Relaxed surfaces of Cd2ZnHgSb4 (P21)

Miller indices refer to the conventional cell with roughly a = 6.5 Å, b = 8.2 Å, c = 8.5 Å, beta = 89.8°. A slab's termination, or an adsorbate's site, needn't be the most stable one. Unless it was free, the lattice is the bulk crystal's, which may come from another functional.

A (001) slab (8 Cd, 4 Hg, 16 Sb and 4 Zn atoms), relaxed in r2SCAN:
32
Lattice="6.5458 0 0 0 8.109 0 0 0 29.7709" pbc="T T F"
Sb 4.118 3.65 7.43
Sb 5.565 7.573 7.479
Cd 3.244 1.152 8.187
Hg 0.15 5.196 8.263
Sb 0.808 0.532 9.398
Cd 5.833 2.819 9.614
Sb 2.586 4.707 9.562
Zn 3.967 6.973 9.644
Zn 2.965 3.07 11.668
Cd 0.209 7.088 11.666
Sb 4.056 0.6 11.772
Sb 5.556 4.536 11.879
Sb 0.941 3.308 13.542
Sb 2.315 7.401 13.566
Hg 5.999 0.933 13.973
Cd 3.653 4.973 13.962
Cd 2.814 0.919 15.809
Hg 0.467 4.988 15.798
Sb 4.152 3.346 16.205
Sb 5.526 7.362 16.229
Sb 0.91 0.482 17.892
Sb 2.41 4.654 17.999
Cd 6.257 3.033 18.105
Zn 3.501 7.125 18.103
Zn 2.499 2.919 20.127
Sb 3.88 0.652 20.208
Cd 0.634 6.873 20.156
Sb 5.659 4.586 20.372
Hg 6.316 1.141 21.507
Cd 3.222 5.207 21.584
Sb 0.902 3.519 22.292
Sb 2.348 7.704 22.341

A (001) slab (8 Cd, 4 Hg, 16 Sb and 4 Zn atoms), relaxed in r2SCAN:
32
Lattice="6.5458 0 0 0 8.109 0 0 0 29.3199" pbc="T T F"
Sb 4.111 0.575 7.241
Sb 5.687 4.401 7.196
Cd 6.409 6.995 7.872
Zn 3.518 2.946 8.064
Sb 1.008 3.367 9.083
Sb 2.405 7.393 9.081
Hg 5.883 1.161 9.625
Cd 4.075 5.202 9.553
Hg 0.548 5.118 11.237
Cd 2.732 0.988 11.281
Sb 4.179 3.373 11.727
Sb 5.531 7.433 11.799
Sb 0.94 0.506 13.48
Cd 6.411 3.118 13.516
Sb 2.466 4.708 13.536
Zn 3.44 7.213 13.614
Zn 3.053 3.159 15.706
Sb 4.027 0.654 15.784
Sb 5.553 4.561 15.84
Cd 0.082 7.173 15.804
Sb 0.961 3.378 17.521
Sb 2.314 7.428 17.593
Cd 3.761 5.043 18.039
Hg 5.945 1.064 18.083
Hg 0.609 5.216 19.695
Cd 2.418 1.148 19.767
Sb 4.088 3.339 20.239
Sb 5.484 7.421 20.237
Zn 2.975 7.001 21.256
Cd 0.084 2.941 21.448
Sb 0.806 0.346 22.124
Sb 2.382 4.63 22.079

A (100) slab (8 Cd, 4 Hg, 16 Sb and 4 Zn atoms), relaxed in r2SCAN with the first 14 atoms held:
32
Lattice="8.109 0 0 0 8.4997 0 0 0 26.106" pbc="T T F"
Hg 1.009 3.427 10.909
Cd 3.115 7.328 11.261
Cd 7.17 1.131 11.467
Hg 5.064 5.032 11.819
Sb 0.483 7.288 12.296
Sb 3.347 2.852 12.37
Sb 7.416 2.893 13.736
Sb 4.68 7.365 13.84
Cd 0.946 5.133 14.173
Zn 3.144 1 14.496
Zn 7.198 7.439 14.778
Cd 5.001 3.305 15.101
Sb 0.625 1.074 15.434
Sb 3.362 5.546 15.538
Sb 7.414 2.856 6.808
Sb 4.631 7.465 7.026
Cd 1.012 4.715 7.905
Zn 2.974 0.486 8.316
Cd 5.283 3.437 8.54
Zn 6.692 7.741 8.628
Sb 0.477 1.169 8.778
Sb 3.461 5.626 8.859
Sb 7.36 5.654 10.349
Sb 4.547 1.255 10.384
Sb 7.471 5.632 17.019
Sb 4.467 1.202 17.099
Hg 1.159 3.48 17.489
Cd 2.678 7.486 17.558
Cd 7.112 0.565 17.831
Hg 5.126 4.646 18.11
Sb 3.318 2.848 19.12
Sb 0.455 7.139 19.189

A (010) slab (8 Cd, 4 Hg, 16 Sb and 4 Zn atoms), relaxed in r2SCAN with the first 16 atoms held:
32
Lattice="6.5458 0 0 0.0265 8.4996 0 0 0 28.4924" pbc="T T F"
Cd 0.126 7.348 11.245
Zn 3.417 1.03 11.273
Sb 5.548 2.875 11.477
Sb 2.389 5.579 11.491
Sb 0.936 1.188 12.667
Sb 4.093 7.393 12.809
Cd 2.819 3.337 13.13
Hg 6.107 5.054 13.193
Cd 6.446 1.152 15.299
Zn 3.155 7.47 15.328
Sb 4.183 2.921 15.546
Sb 1.024 5.624 15.532
Sb 5.637 7.312 16.722
Sb 2.479 1.107 16.864
Hg 0.465 3.446 17.248
Cd 3.753 5.163 17.185
Sb 4.013 2.794 7.122
Sb 0.967 5.575 7.185
Cd 6.167 1.268 8.004
Zn 2.833 7.198 8.132
Sb 5.566 7.104 8.622
Sb 2.419 1.179 8.814
Cd 3.731 4.75 9.089
Hg 0.398 3.816 9.222
Zn 3.484 0.699 19.304
Cd 0.125 7.832 19.288
Sb 5.653 2.645 19.621
Sb 2.295 5.801 19.552
Cd 2.684 3.186 20.317
Hg 5.714 5.281 20.445
Sb 0.968 1.19 21.228
Sb 4.024 7.388 21.165

A (111) slab (12 Cd, 6 Hg, 24 Sb and 6 Zn atoms), relaxed in r2SCAN with the first 19 atoms held:
48
Lattice="10.4213 0 0 4.1281 9.9195 0 0 0 27.2323" pbc="T T F"
Cd 8.813 2.712 11.314
Zn 3.471 2.709 11.554
Hg 14.103 9.808 11.556
Sb 2.291 0.207 12.133
Hg 7.404 7.48 12.306
Sb 10.445 4.592 12.728
Cd 11.988 7.039 12.829
Sb 4.303 6.447 13.005
Sb 10.443 9.318 13.39
Sb 8.411 1.209 13.898
Sb 4.259 3.782 13.916
Sb 8.305 5.647 14.246
Zn 6.807 3.277 14.606
Cd 1.421 3.293 14.816
Sb 2.003 0.492 14.933
Cd 5.309 7.665 15.33
Cd 4.701 0.086 15.678
Zn 9.781 0.084 15.919
Hg 9.991 7.182 15.921
Sb 6.395 2.826 7.636
Hg 3.93 4.132 7.978
Sb 4.237 7.204 8.155
Hg 7.051 0.208 8.397
Zn 8.512 4.125 8.445
Sb 8.422 9.055 8.406
Cd 5.656 9.606 8.699
Sb 10.322 2.139 8.883
Sb 8.465 6.508 9.656
Sb 1.892 3.882 9.793
Sb 12.587 8.184 9.806
Zn 10.95 6.086 10.348
Cd 5.497 5.974 10.38
Sb 6.082 3.092 10.524
Cd 5.109 0.267 10.923
Sb 12.79 7.431 16.625
Hg 3.281 4.634 16.676
Cd 7.932 4.303 17.034
Sb 6.246 2.012 17.166
Sb 10.611 3.731 17.382
Sb 6.537 6.63 17.62
Zn 2.87 0.794 18.29
Sb 10.679 1.09 18.317
Sb 8.514 8.473 18.332
Cd 7.969 0.334 18.581
Sb 4.208 3.034 18.839
Cd 10.45 6.141 18.851
Cd 4.409 5.977 19.236
Sb 12.623 7.658 19.572
